Relaxed surfaces of As3TeSe2 (P-3m1)

Miller indices refer to the conventional cell with roughly a = 3.9 Å, c = 22.6 Å. A slab's termination, or an adsorbate's site, needn't be the most stable one. Unless it was free, the lattice is the bulk crystal's, which may come from another functional.

A (0001) slab (6 As, 4 Se and 2 Te atoms), relaxed in r2SCAN+rVV10:
12
Lattice="3.8483 0 0 -1.9241 3.3327 0 0 0 33.5949" pbc="T T F"
Te 0 2.222 7.119
As 0 0 8.776
Se 1.924 1.111 10.496
As 0 2.222 12.203
Se 0 0 13.621
As 1.924 1.111 16.16
As 0 2.222 17.435
Se 0 0 19.974
As 1.924 1.111 21.391
Se 0 2.222 23.099
As 0 0 24.819
Te 1.924 1.111 26.476
